Relaxed structures: In0.375Al0.625P0.9375Sb0.0625/Ge on GaAs(110)

Each layer is strained to the substrate's lattice, and an alloy is one quasirandom cell.

A superlattice of the two layers (Al20Ge64In12P30Sb2), relaxed in r2SCAN:
128
Lattice="7.9917 0 0 0 11.302 0 0 0 31.984" pbc="T T T"
In 7.989 5.453 0.866
P 5.971 9.803 0.913
In 3.973 0.038 1.001
P 2.107 4.048 1.022
In 0.038 11.264 1.01
P 5.871 4.061 1.064
Al 3.977 5.519 1.062
P 2.042 9.702 1.097
P 0.003 1.495 3.035
Al 2.021 2.742 3.046
In 5.819 8.401 2.994
Al 5.962 2.743 3.083
P 3.888 6.786 3.085
Al 2.175 8.404 3.084
P 3.985 1.392 3.167
Sb 0.08 6.924 3.153
P 2.014 4.073 5.043
P 5.877 9.915 5.004
In 0.048 11.234 5.028
P 5.964 4.119 5.065
Al 3.96 5.464 5.068
P 2.144 9.744 5.062
Al 3.971 11.265 5.061
Al 0.018 5.359 5.183
P 3.979 1.385 6.931
P 0.103 6.907 6.945
In 5.964 8.293 6.948
P 0.006 1.484 7.034
Al 2.035 2.719 6.993
Al 5.944 2.72 7
P 3.901 6.802 7.036
Al 2.044 8.289 6.988
P 2.124 3.974 8.999
P 5.858 4.015 8.998
In 0.015 5.38 8.958
Al 3.962 5.458 9.013
P 2.034 9.626 8.974
P 5.982 9.8 8.962
In 0.05 11.228 9.034
In 3.964 11.273 9.02
P 0.008 1.496 11.029
Al 2.024 2.742 11.03
Al 5.959 2.746 11.025
P 3.886 6.782 11.009
Al 2.175 8.411 11.001
In 5.815 8.409 11.025
P 3.981 1.388 11.154
Sb 0.08 6.925 11.206
P 2.019 4.05 13.021
P 5.959 4.097 13.004
Al 3.959 5.458 13.011
P 2.145 9.755 12.964
P 5.874 9.929 13.015
In 0.047 11.225 13.018
Al 3.971 11.274 13.071
Al 0.016 5.323 13.225
P 3.909 6.893 14.922
Al 2.018 8.343 14.899
P 3.985 1.37 15.005
Al 2.021 2.738 14.996
Al 5.963 2.738 14.96
P 0.092 6.902 14.989
In 5.985 8.371 15.003
P 0.003 1.446 15.066
Ge 2.001 4.265 16.941
Ge 5.993 4.29 16.895
Ge 1.991 9.909 16.857
Ge 0.026 0.089 17
Ge 3.97 0.065 16.982
Ge 0.017 5.698 17.011
Ge 3.981 5.694 16.972
Ge 6.001 10.005 17.011
Ge 3.988 1.542 18.948
Ge 3.993 7.205 18.924
Ge 1.993 8.622 18.945
Ge 0.009 1.547 18.971
Ge 2.001 2.961 18.995
Ge 5.992 2.959 18.95
Ge 0.001 7.198 18.95
Ge 5.997 8.617 19.005
Ge 3.997 0.121 20.944
Ge 3.999 5.786 20.937
Ge 7.99 5.779 20.944
Ge 7.99 0.123 20.962
Ge 2.001 4.374 20.983
Ge 5.992 4.361 20.962
Ge 1.998 10.011 20.966
Ge 5.993 10.01 21.004
Ge 3.994 1.544 22.936
Ge 7.991 7.189 22.942
Ge 0.002 1.548 22.953
Ge 2.001 2.961 22.979
Ge 5.991 2.958 22.973
Ge 3.998 7.186 22.956
Ge 1.999 8.602 22.975
Ge 5.994 8.602 22.994
Ge 0.002 0.136 24.948
Ge 3.995 0.139 24.934
Ge 0.002 5.774 24.931
Ge 2 4.363 24.987
Ge 5.994 4.363 24.987
Ge 3.996 5.781 24.969
Ge 2.001 10.022 24.982
Ge 5.992 10.03 24.978
Ge 3.994 1.542 26.932
Ge 7.991 7.203 26.904
Ge 0.003 1.533 26.952
Ge 1.997 2.956 26.998
Ge 5.996 2.953 27.002
Ge 3.999 7.204 26.967
Ge 1.996 8.612 26.997
Ge 5.997 8.615 26.971
Ge 3.996 0.115 28.907
Ge 0 5.817 28.894
Ge 0 0.133 28.953
Ge 1.998 4.414 28.98
Ge 5.998 4.398 29.002
Ge 4.001 5.81 28.976
Ge 2 10.011 29.032
Ge 5.992 10.013 28.982
Ge 0.011 1.537 30.94
Ge 3.984 1.516 30.875
Ge 2.019 2.923 30.928
Ge 7.989 7.158 30.911
Ge 5.965 8.528 30.94
Ge 5.969 2.909 30.969
Ge 2.029 8.521 31.019
Ge 4.002 7.064 31.077
